Relaxed structures: W2PtAl3

In W2PtAl3, a fraction x of the W atoms was replaced by Nb. Every composition used one cell of 12 atoms with 4 of these sites, and the atoms and the lattice relaxed.

W2PtAl3 (R-3m), relaxed in vdW-DF3-opt2 (Quantum ESPRESSO):
{"group": "R-3m", "cell": {"a": 5.089, "c": 11.784}, "sites": [["Al", "9d", 0, 0.5, 0.5], ["Pt", "3a", 0, 0, 0], ["W", "6c", 0, 0, 0.3836]]}

NbW3Pt2Al6 (R3m), relaxed in PBEsol (our DFT code):
{"group": "R3m", "cell": {"a": 5.09, "c": 23.659}, "sites": [["Al", "9b", 0.0012, 0.5006, 0.2503], ["Al", "9b", 0.167, 0.3341, 0.0826], ["Nb", "3a", 0, 0, 0.8101], ["Pt", "3a", 0, 0, 0.4996], ["Pt", "3a", 0, 0, 0.9997], ["W", "3a", 0, 0, 0.194], ["W", "3a", 0, 0, 0.308], ["W", "3a", 0, 0, 0.6901]]}

NbW3Pt2Al6 (R3m), relaxed in vdW-DF3-opt2 (Quantum ESPRESSO):
{"group": "R3m", "cell": {"a": 5.109, "c": 23.733}, "sites": [["Al", "9b", 0.0012, 0.5006, 0.2502], ["Al", "9b", 0.167, 0.334, 0.0826], ["Nb", "3a", 0, 0, 0.81], ["Pt", "3a", 0, 0, 0.4995], ["Pt", "3a", 0, 0, 0.9996], ["W", "3a", 0, 0, 0.1941], ["W", "3a", 0, 0, 0.308], ["W", "3a", 0, 0, 0.6902]]}

NbWPtAl3 (R3m), relaxed in r2SCAN (our DFT code):
{"group": "R3m", "cell": {"a": 5.13, "c": 11.929}, "sites": [["Al", "9b", 0.0006, 0.5003, 0.5009], ["Nb", "3a", 0, 0, 0.3803], ["Pt", "3a", 0, 0, 0.0016], ["W", "3a", 0, 0, 0.6153]]}

NbWPtAl3 (R3m), relaxed in PBEsol (our DFT code):
{"group": "R3m", "cell": {"a": 5.11, "c": 11.906}, "sites": [["Al", "9b", 0.0005, 0.5003, 0.5009], ["Nb", "3a", 0, 0, 0.3804], ["Pt", "3a", 0, 0, 0.0015], ["W", "3a", 0, 0, 0.6154]]}

NbWPtAl3 (R3m), relaxed in vdW-DF3-opt2 (Quantum ESPRESSO):
{"group": "R3m", "cell": {"a": 5.128, "c": 11.946}, "sites": [["Al", "9b", 0.0006, 0.5003, 0.501], ["Nb", "3a", 0, 0, 0.3804], ["Pt", "3a", 0, 0, 0.0017], ["W", "3a", 0, 0, 0.6151]]}

NbWPtAl3 (R3m), relaxed in HSE06 (our DFT code):
{"group": "R3m", "cell": {"a": 5.12, "c": 11.902}, "sites": [["Al", "9b", 0.0007, 0.5003, 0.5011], ["Nb", "3a", 0, 0, 0.3807], ["Pt", "3a", 0, 0, 0.0018], ["W", "3a", 0, 0, 0.6143]]}

Nb3WPt2Al6 (R3m), relaxed in PBEsol (our DFT code):
{"group": "R3m", "cell": {"a": 5.13, "c": 24.009}, "sites": [["Al", "9b", 0.0003, 0.5001, 0.7505], ["Al", "9b", 0.1672, 0.3343, 0.5831], ["Nb", "3a", 0, 0, 0.1885], ["Nb", "3a", 0, 0, 0.3101], ["Nb", "3a", 0, 0, 0.6921], ["Pt", "3a", 0, 0, 0.0003], ["Pt", "3a", 0, 0, 0.5002], ["W", "3a", 0, 0, 0.8078]]}

Nb3WPt2Al6 (R3m), relaxed in vdW-DF3-opt2 (Quantum ESPRESSO):
{"group": "R3m", "cell": {"a": 5.149, "c": 24.094}, "sites": [["Al", "9b", 0.0002, 0.5001, 0.7505], ["Al", "9b", 0.1672, 0.3343, 0.5831], ["Nb", "3a", 0, 0, 0.1885], ["Nb", "3a", 0, 0, 0.3101], ["Nb", "3a", 0, 0, 0.6922], ["Pt", "3a", 0, 0, 0.0004], ["Pt", "3a", 0, 0, 0.5003], ["W", "3a", 0, 0, 0.8077]]}

Nb2PtAl3 (R-3m), relaxed in vdW-DF3-opt2 (Quantum ESPRESSO):
{"group": "R-3m", "cell": {"a": 5.175, "c": 12.124}, "sites": [["Al", "9d", 0, 0.5, 0.5], ["Nb", "6c", 0, 0, 0.3801], ["Pt", "3a", 0, 0, 0]]}
